Relaxed surfaces of RuSiLa3SbO2Br (P4/nmm)

Miller indices refer to the conventional cell with roughly a = 4.2 Å, c = 21.9 Å. A slab's termination, or an adsorbate's site, needn't be the most stable one. Unless it was free, the lattice is the bulk crystal's, which may come from another functional.

A (001) slab (2 Br, 6 La, 4 O, 2 Ru, 2 Sb and 2 Si atoms), relaxed in r2SCAN+rVV10:
18
Lattice="4.189 0 0 0 4.189 0 0 0 35.7309" pbc="T T F"
Br 1.047 1.047 7.726
La 3.142 3.142 9.294
O 3.142 1.047 10.465
O 1.047 3.142 10.465
La 1.047 1.047 11.62
Sb 3.142 3.142 13.783
La 1.047 1.047 15.386
Si 3.142 3.142 16.781
Ru 3.142 1.047 17.865
Ru 1.047 3.142 17.865
Si 1.047 1.047 18.95
La 3.142 3.142 20.344
Sb 1.047 1.047 21.948
La 3.142 3.142 24.111
O 3.142 1.047 25.266
O 1.047 3.142 25.266
La 1.047 1.047 26.437
Br 3.142 3.142 28.005

A (101) slab (6 Br, 18 La, 12 O, 6 Ru, 6 Sb and 6 Si atoms), relaxed in r2SCAN+rVV10:
54
Lattice="4.189 0 0 0 22.4732 0 0 0 27.7183" pbc="T T F"
La 1.047 5.429 8.199
O 3.142 6.421 8.301
La 3.142 19.589 8.411
Br 1.047 9.517 8.495
Ru 1.047 21.705 8.735
Si 3.142 0.343 8.823
Sb 3.142 2.991 9.127
La 1.047 12.639 9.322
O 3.142 13.632 9.298
Sb 1.047 17.555 9.9
O 1.047 6.416 10.228
La 3.142 7.62 10.278
Si 1.047 20.303 10.638
Ru 3.142 21.396 10.762
La 1.047 1.344 11.097
Br 3.142 11.009 11.121
O 1.047 13.744 11.304
La 3.142 14.894 11.347
La 1.047 4.982 12.168
O 3.142 6.143 12.254
La 3.142 18.612 12.447
Br 1.047 8.739 12.682
Ru 1.047 21.092 12.832
Si 3.142 22.169 13.012
La 1.047 12.321 13.293
O 3.142 13.526 13.341
Sb 3.142 2.623 13.545
Sb 1.047 16.727 14.173
O 1.047 5.824 14.377
La 3.142 7.029 14.425
Si 1.047 19.654 14.706
Ru 3.142 20.73 14.886
Br 3.142 10.611 15.036
La 1.047 0.738 15.271
O 1.047 13.207 15.464
La 3.142 14.368 15.55
La 1.047 4.455 16.372
O 3.142 5.606 16.415
Br 1.047 8.34 16.598
La 3.142 18.005 16.621
Ru 1.047 20.427 16.957
Si 3.142 21.52 17.08
La 1.047 11.73 17.441
O 3.142 12.934 17.49
Sb 3.142 1.795 17.818
O 1.047 5.718 18.42
La 3.142 6.711 18.396
Sb 1.047 16.359 18.591
Si 1.047 19.006 18.895
Ru 3.142 20.118 18.983
Br 3.142 9.832 19.224
La 1.047 22.234 19.307
O 1.047 12.929 19.417
La 3.142 13.921 19.519

A (113) slab (8 Br, 24 La, 16 O, 8 Ru, 8 Sb and 8 Si atoms), relaxed in r2SCAN+rVV10:
72
Lattice="5.9242 0 0 2.9621 23.8004 0 0 0 25.8216" pbc="T T F"
Si 2.962 23.229 7.783
Br 5.924 8.851 8.068
La 2.962 0.532 8.306
La 2.962 7.523 8.306
Sb 5.924 2.023 8.361
La 5.924 15.456 8.464
Sb 2.962 17.647 8.497
La 5.924 19.542 8.607
O 1.599 5.948 8.937
O 4.325 5.948 8.937
Ru 4.406 21.754 8.877
Ru 7.442 21.754 8.877
O 4.573 13.83 9.004
O 7.275 13.83 9.004
Br 2.962 10.682 9.139
La 2.962 4.207 9.725
La 5.924 12.067 9.736
Si 2.962 20.081 9.786
La 5.924 6.324 10.578
La 2.962 14.145 10.635
Si 5.924 22.121 10.658
La 2.962 23.272 11.016
Br 2.962 7.742 11.287
O 1.48 4.641 11.504
O 4.444 4.641 11.504
Sb 5.924 16.185 11.529
Ru 4.466 20.505 11.55
Ru 7.383 20.505 11.55
Sb 2.962 1.066 11.558
O 4.451 12.507 11.587
O 7.398 12.507 11.587
Br 5.924 9.51 11.868
La 2.962 17.713 11.884
La 5.924 3.019 12.457
La 2.962 10.889 12.469
Si 5.924 18.913 12.492
Si 2.962 20.947 13.33
La 2.962 5.17 13.353
La 5.924 13.04 13.365
La 5.924 22.146 13.937
Br 5.924 6.548 13.954
O 1.474 3.552 14.234
O 4.451 3.552 14.234
O 1.48 11.418 14.317
O 4.444 11.418 14.317
Sb 2.962 14.993 14.263
Ru 4.42 19.354 14.272
Ru 7.428 19.354 14.272
Sb 2.962 23.674 14.293
Br 2.962 8.317 14.535
La 5.924 16.587 14.805
La 2.962 1.914 15.186
La 5.924 9.734 15.243
Si 2.962 17.738 15.164
Si 5.924 19.778 16.035
La 5.924 3.992 16.085
La 2.962 11.851 16.097
Br 2.962 5.376 16.682
O 1.351 2.229 16.817
O 4.573 2.229 16.817
O 1.599 10.111 16.884
O 4.325 10.111 16.884
Ru 4.48 18.105 16.944
Ru 7.368 18.105 16.944
La 2.962 20.317 17.215
Sb 5.924 22.212 17.325
La 5.924 0.603 17.358
La 2.962 8.536 17.516
Sb 5.924 14.035 17.461
La 2.962 15.527 17.516
Br 5.924 7.208 17.754
Si 5.924 16.63 18.039

A (103) slab (6 Br, 18 La, 12 O, 6 Ru, 6 Sb and 6 Si atoms), relaxed in r2SCAN+rVV10:
54
Lattice="4.189 0 0 0 25.4053 0 0 0 27.1934" pbc="T T F"
La 3.142 15.985 8.074
Br 1.047 3.987 8.561
Sb 1.047 13.56 8.705
O 1.047 8.937 9.142
O 1.047 0.593 9.202
Ru 1.047 17.81 9.202
La 3.142 9.884 9.643
La 3.142 1.605 9.658
Si 3.142 18.807 9.712
La 1.047 6.883 10.278
Si 1.047 15.752 10.394
La 1.047 23.967 10.388
O 3.142 7.883 10.758
Ru 3.142 16.736 10.94
O 3.142 25 10.901
Sb 3.142 21.193 10.969
Br 3.142 4.647 11.429
La 3.142 13.463 11.38
Br 1.047 1.944 12.204
La 1.047 18.802 12.183
Sb 1.047 10.886 12.288
O 1.047 7.014 12.643
Ru 1.047 15.615 12.722
O 1.047 24.04 12.719
La 3.142 8.058 13.213
Si 3.142 16.523 13.304
La 3.142 25.102 13.3
La 1.047 4.986 13.894
Si 1.047 13.566 13.889
La 1.047 22.031 13.981
O 3.142 6.049 14.474
Ru 3.142 14.473 14.472
O 3.142 23.075 14.551
Sb 3.142 19.203 14.906
Br 3.142 2.74 14.989
La 3.142 11.287 15.011
Br 1.047 0.036 15.764
La 1.047 16.626 15.813
Sb 1.047 8.895 16.224
O 1.047 5.089 16.293
Ru 1.047 13.353 16.254
O 1.047 22.206 16.435
La 3.142 6.122 16.805
Si 3.142 14.336 16.8
La 3.142 23.206 16.915
La 1.047 3.079 17.536
Si 1.047 11.281 17.482
La 1.047 20.205 17.55
O 3.142 4.091 17.992
Ru 3.142 12.279 17.992
O 3.142 21.152 18.052
Sb 3.142 16.529 18.489
Br 3.142 0.697 18.632
La 1.047 14.104 19.119

A (112) slab (8 Br, 24 La, 16 O, 8 Ru, 8 Sb and 8 Si atoms), relaxed in r2SCAN+rVV10 with the first 30 atoms held:
72
Lattice="5.9242 0 0 0 22.8603 0 0 0 27.457" pbc="T T F"
La 0 5.593 11.659
La 2.962 17.012 11.656
O 1.481 11.878 11.812
O 4.443 11.878 11.812
Br 2.962 7.016 12.04
Si 0 18.358 12.017
Br 0 8.936 12.556
Si 2.962 20.454 12.579
O 1.481 4.074 12.784
O 4.443 4.074 12.784
La 2.962 10.359 12.937
La 0 21.8 12.94
Sb 2.962 0.489 13.356
La 0 12.611 13.542
Ru 1.481 19.022 13.728
Ru 4.443 19.022 13.728
La 0 2.573 13.915
Sb 2.962 14.695 14.101
La 2.962 4.825 14.52
La 0 16.245 14.517
O 1.481 11.111 14.673
O 4.443 11.111 14.673
Br 0 6.248 14.901
Si 2.962 17.591 14.878
Br 2.962 8.168 15.417
Si 0 19.686 15.44
O 1.481 3.306 15.645
O 4.443 3.306 15.645
La 0 9.591 15.798
La 2.962 21.032 15.801
Ru 1.487 20.571 8.141
Ru 4.437 20.571 8.141
Sb 2.962 16.486 8.237
La 0 14.347 8.342
La 0 18.246 8.502
Br 0 7.73 8.874
O 1.348 12.802 9.077
O 4.576 12.802 9.077
La 2.962 6.371 9.167
Si 2.962 19.093 9.156
Br 2.962 9.697 9.661
La 2.962 22.383 9.728
Si 0 21.3 9.769
O 1.595 4.943 10.053
O 4.329 4.943 10.053
La 0 11.164 10.054
Sb 0 1.138 10.23
La 2.962 13.349 10.637
Ru 1.479 19.792 10.892
Ru 4.445 19.792 10.892
La 2.962 3.324 11.077
Sb 0 15.536 11.278
Sb 0 22.492 16.325
La 2.962 11.805 16.383
Ru 1.479 18.219 16.68
Ru 4.445 18.219 16.68
La 2.962 1.849 16.783
La 2.962 15.602 17.329
La 0 4.054 17.374
O 1.592 10.217 17.418
O 4.332 10.217 17.418
Sb 0 14.04 17.449
Si 0 16.647 17.477
Br 2.962 5.493 17.804
Si 2.962 19.174 18.152
La 2.962 8.775 18.292
O 1.361 2.423 18.396
O 4.563 2.423 18.396
Br 0 7.433 18.626
La 0 20.047 18.627
La 0 0.978 19.217
Sb 2.962 21.447 19.45

A (213) slab (12 Br, 36 La, 24 O, 12 Ru, 12 Sb and 12 Si atoms), relaxed in r2SCAN+rVV10 with the first 48 atoms held:
108
Lattice="9.367 0 0 -1.8734 22.7834 0 0 0 27.459" pbc="T T F"
Ru 7.962 2.195 11.46
O 4.215 9.825 11.451
O 0.468 17.348 11.469
Sb -1.405 20.791 11.559
Br 2.342 12.623 11.705
La 6.089 4.828 11.757
Br 5.152 14.781 12.123
La 1.405 22.577 12.071
Sb -0.468 6.614 12.269
Ru 1.405 2.426 12.368
O 7.025 10.056 12.359
O 3.278 17.579 12.377
Si 6.089 1.375 12.635
La 2.342 8.936 12.644
La 7.962 16.44 12.667
Si 8.899 3.708 13.008
La 5.152 11.427 12.976
La 1.405 18.931 12.999
Ru 4.215 2.657 13.276
O 0.468 10.287 13.267
O 6.089 17.81 13.285
Sb 4.215 21.253 13.375
Br 7.962 13.085 13.521
La 2.342 5.29 13.572
La 8.899 0.255 13.887
Br 1.405 15.243 13.938
Sb 5.152 7.076 14.084
Ru 7.025 2.888 14.183
O 3.278 10.519 14.174
O -0.468 18.041 14.192
Si 2.342 1.837 14.451
La 7.962 9.398 14.46
La 4.215 16.902 14.483
Si 5.152 4.171 14.824
La 1.405 11.889 14.792
La 7.025 19.393 14.815
Ru 0.468 3.119 15.091
O 6.089 10.75 15.082
O 2.342 18.272 15.1
Sb 0.468 21.715 15.19
Br 4.215 13.548 15.336
La 7.962 5.752 15.388
La 5.152 0.718 15.702
Br 7.025 15.706 15.754
Sb 1.405 7.538 15.9
Ru 3.278 3.35 15.999
O -0.468 10.981 15.99
O 5.152 18.504 16.008
Ru 6.028 1.369 7.916
La 4.344 3.516 8.121
O 2.128 9.385 8.122
O 7.514 17.166 8.121
Sb 7.117 5.361 8.499
Br 3.298 13.971 8.465
Ru 8.967 1.545 8.859
Si 4.17 0.426 9
La 0.618 8.144 9.135
La 6.114 15.832 9.076
Si 7.07 2.836 9.38
La 3.15 10.724 9.403
La -0.635 18.287 9.504
Sb 2.45 20.551 9.545
Ru 2.323 1.725 9.654
La 0.509 4.105 9.832
O 8.093 9.254 9.841
Br 6.105 11.951 9.753
O 4.244 16.942 9.842
La 5.245 22.373 9.894
Br -0.464 14.45 10.13
Sb 3.272 6.017 10.237
Ru 5.161 1.984 10.563
O 1.391 9.742 10.646
O 7.004 17.283 10.724
Si 0.481 0.873 10.866
La 6.242 8.481 10.884
La 2.502 15.968 10.873
Si 3.277 3.241 11.19
La -0.518 11.006 11.195
La 5.088 18.62 11.283
Si 7.915 2.28 16.233
La 4.266 9.754 16.179
La 0.518 17.325 16.263
La 3.149 19.835 16.543
La 6.873 12.372 16.579
Si 1.387 4.594 16.713
O 2.363 11.079 16.742
O -1.393 18.586 16.819
Ru 6.039 3.612 16.957
La 4.209 6.036 17.192
Br 0.456 13.891 17.335
Sb 6.069 22.263 17.266
La 1.342 1.447 17.531
O 5.126 11.418 17.622
O 1.279 19.089 17.614
Ru 8.801 3.798 17.734
Br 3.259 16.377 17.712
Si 4.222 2.602 17.95
Sb 6.835 7.828 18.014
La 0.648 10.058 17.958
La 6.217 17.59 18.059
Si 7.12 5.242 18.345
La -0.622 20.161 18.339
La 3.255 12.53 18.389
Br 6.079 14.379 19.002
Sb 4.046 0.413 19.213
La 7.014 1.967 19.202
O 1.863 11.184 19.341
O 7.255 18.908 19.354

A (201) slab (10 Br, 30 La, 20 O, 10 Ru, 10 Sb and 10 Si atoms), relaxed in r2SCAN+rVV10 with the first 33 atoms held:
90
Lattice="4.189 0 0 0 44.3568 0 0 0 25.9143" pbc="T T F"
Br 1.047 31.487 11.088
Br 3.142 11.288 11.276
La 1.047 34.932 11.415
O 1.047 13.925 11.526
O 3.142 36.103 11.526
La 3.142 15.076 11.635
Sb 1.047 39.402 11.839
La 3.142 18.821 11.99
Si 1.047 42.387 12.122
Ru 1.047 21.288 12.224
Ru 3.142 43.467 12.224
Si 3.142 22.368 12.327
La 1.047 1.577 12.458
Sb 3.142 25.353 12.61
La 1.047 5.322 12.814
O 3.142 6.474 12.923
O 1.047 28.652 12.923
La 3.142 29.823 13.034
Br 1.047 9.11 13.173
Br 3.142 33.268 13.361
La 1.047 12.556 13.5
O 3.142 13.727 13.611
O 1.047 35.905 13.611
La 3.142 37.057 13.72
Sb 1.047 17.026 13.924
La 3.142 40.802 14.075
Si 1.047 20.011 14.207
Ru 3.142 21.09 14.31
Ru 1.047 43.269 14.31
Si 3.142 44.349 14.412
La 1.047 23.558 14.544
Sb 3.142 2.976 14.695
La 1.047 27.303 14.899
La 3.142 19.52 7.898
Si 1.047 42.739 7.925
Ru 1.047 21.624 8.11
Si 3.142 22.753 8.146
Sb 3.142 25.34 8.104
La 1.047 1.473 8.15
Ru 3.142 43.827 8.153
La 1.047 5.743 8.898
Br 1.047 9.63 8.884
O 1.047 29.277 8.874
O 3.142 6.672 8.956
La 3.142 30.251 9.057
Br 3.142 33.593 9.1
La 1.047 12.895 9.502
O 3.142 13.865 9.514
Sb 1.047 17.58 9.642
O 1.047 36.507 9.654
La 3.142 37.403 9.746
La 3.142 41.389 9.858
Si 1.047 20.343 10.088
Ru 3.142 21.432 10.15
Ru 1.047 43.745 10.176
Si 3.142 0.459 10.291
Sb 3.142 3.331 10.255
La 1.047 23.904 10.373
La 1.047 27.674 10.695
O 3.142 28.815 10.828
O 1.047 6.736 10.887
La 3.142 7.942 10.926
O 1.047 6.319 14.96
O 3.142 28.472 14.975
Br 1.047 31.162 15.121
La 3.142 7.483 15.166
Br 3.142 10.789 15.286
O 1.047 13.341 15.682
La 1.047 34.527 15.694
O 3.142 35.719 15.672
La 3.142 14.527 15.874
Sb 1.047 39.151 16.113
Ru 1.047 21.148 16.324
Ru 3.142 43.009 16.3
Si 1.047 41.867 16.353
Si 3.142 22.247 16.487
La 3.142 19.142 16.627
La 1.047 0.572 16.747
La 1.047 4.901 16.691
O 3.142 5.842 16.839
Sb 1.047 16.783 16.909
Sb 3.142 24.818 16.929
O 1.047 28.596 16.979
La 3.142 29.548 16.982
La 1.047 11.919 17.446
Br 1.047 8.728 17.472
Br 3.142 32.777 17.606
O 1.047 35.918 17.576
La 3.142 36.91 17.581
O 3.142 12.866 17.689
